Relaxed surfaces of UPt5Cd2 (P4/mmm)

Miller indices refer to the conventional cell with roughly a = 4.2 Å, c = 8.0 Å. A slab's termination, or an adsorbate's site, needn't be the most stable one. Unless it was free, the lattice is the bulk crystal's, which may come from another functional.

A (001) slab (8 Cd, 20 Pt and 4 U atoms), relaxed in RPBE with the first 16 atoms held:
32
Lattice="6.0064 0 0 0 11.947 0 0 0 21.4799" pbc="T T F"
Pt 1.501 1.493 6.588
Pt 4.505 1.493 6.588
Pt 1.502 4.48 6.586
Pt 4.505 4.48 6.586
Pt 1.501 7.467 6.588
Pt 4.505 7.467 6.588
Pt 1.502 10.454 6.586
Pt 4.505 10.454 6.586
Pt 0 2.992 8.45
U 3.003 2.982 8.45
Pt 0 8.966 8.45
U 3.003 8.955 8.45
U 0 0.005 8.45
U 0 5.979 8.45
Pt 3.003 5.968 8.45
Pt 3.003 11.941 8.45
Pt 1.501 1.494 10.44
Pt 4.505 1.494 10.44
Pt 1.502 4.48 10.44
Pt 4.504 4.48 10.44
Pt 1.501 7.467 10.44
Pt 4.505 7.467 10.44
Pt 1.502 10.454 10.44
Pt 4.504 10.454 10.44
Cd 3.003 0 12.51
Cd 0 2.988 12.51
Cd 3.003 5.974 12.51
Cd 0 8.961 12.51
Cd 0 0 12.574
Cd 3.003 2.987 12.574
Cd 0 5.974 12.574
Cd 3.003 8.961 12.574

A (001) slab (8 Cd, 20 Pt and 4 U atoms), relaxed in RPBE with the first 16 atoms held:
32
Lattice="6.0064 0 0 0 11.947 0 0 0 21.4799" pbc="T T F"
Cd 0 0 6.406
Cd 3.003 2.987 6.406
Cd 0 5.974 6.406
Cd 3.003 8.961 6.406
Cd 3.003 0 6.47
Cd 0 2.988 6.47
Cd 3.003 5.974 6.47
Cd 0 8.961 6.47
Pt 1.501 1.494 8.54
Pt 4.505 1.494 8.54
Pt 1.502 4.48 8.54
Pt 4.504 4.48 8.54
Pt 1.501 7.467 8.54
Pt 4.505 7.467 8.54
Pt 1.502 10.454 8.54
Pt 4.504 10.454 8.54
Pt 3.003 -0.001 10.49
Pt 0 2.989 10.49
Pt 3.003 5.973 10.49
Pt 0 8.963 10.49
U 0 0.001 10.554
U 3.003 2.987 10.554
U 0 5.975 10.554
U 3.003 8.96 10.554
Pt 1.501 1.494 12.397
Pt 4.505 1.494 12.397
Pt 1.502 4.481 12.399
Pt 4.505 4.481 12.399
Pt 1.501 7.467 12.397
Pt 4.505 7.467 12.397
Pt 1.502 10.454 12.399
Pt 4.505 10.454 12.399

A (001) slab with H added as an adsorbate (8 Cd, 1 H, 20 Pt and 4 U atoms, net moment 0.1 μB), relaxed in RPBE with the first 16 atoms held:
33
Lattice="6.0064 0 0 0 11.947 0 0 0 21.4799" pbc="T T F"
Cd 0 0 6.406
Cd 3.003 2.987 6.406
Cd 0 5.974 6.406
Cd 3.003 8.961 6.406
Cd 3.003 0 6.47
Cd 0 2.988 6.47
Cd 3.003 5.974 6.47
Cd 0 8.961 6.47
Pt 1.501 1.494 8.54
Pt 4.505 1.494 8.54
Pt 1.502 4.48 8.54
Pt 4.504 4.48 8.54
Pt 1.501 7.467 8.54
Pt 4.505 7.467 8.54
Pt 1.502 10.454 8.54
Pt 4.504 10.454 8.54
U 0 0.001 10.547
Pt 0 3.026 10.501
Pt 3.003 5.945 10.497
U 3.003 8.949 10.545
Pt 0 8.966 10.481
Pt 3.003 11.944 10.477
U 3.003 2.971 10.554
U 0 5.97 10.576
Pt 1.501 1.457 12.397
Pt 4.505 1.457 12.397
Pt 1.487 7.462 12.395
Pt 4.52 7.462 12.395
Pt 1.504 10.443 12.389
Pt 4.502 10.443 12.389
Pt 1.503 4.366 12.503
Pt 4.504 4.366 12.503
H 3.003 4.706 13.412

A (001) slab with S added as an adsorbate (8 Cd, 20 Pt, 1 S and 4 U atoms, net moment 0.2 μB), relaxed in RPBE with the first 16 atoms held:
33
Lattice="6.0064 0 0 0 11.947 0 0 0 21.4799" pbc="T T F"
Cd 0 0 6.406
Cd 3.003 2.987 6.406
Cd 0 5.974 6.406
Cd 3.003 8.961 6.406
Cd 3.003 0 6.47
Cd 0 2.988 6.47
Cd 3.003 5.974 6.47
Cd 0 8.961 6.47
Pt 1.501 1.494 8.54
Pt 4.505 1.494 8.54
Pt 1.502 4.48 8.54
Pt 4.504 4.48 8.54
Pt 1.501 7.467 8.54
Pt 4.505 7.467 8.54
Pt 1.502 10.454 8.54
Pt 4.504 10.454 8.54
Pt 0 2.989 10.364
Pt 0 8.963 10.478
U 0 0.003 10.557
Pt 3.003 0.069 10.561
U 3.003 2.982 10.566
Pt 3.003 5.895 10.564
U 0 5.972 10.556
U 3.003 8.958 10.558
Pt 1.493 7.467 12.387
Pt 4.513 7.468 12.387
Pt 1.493 10.45 12.392
Pt 4.513 10.45 12.391
Pt 1.484 1.509 12.492
Pt 4.522 1.509 12.492
Pt 1.485 4.458 12.492
Pt 4.521 4.458 12.493
S 0 2.986 13.823
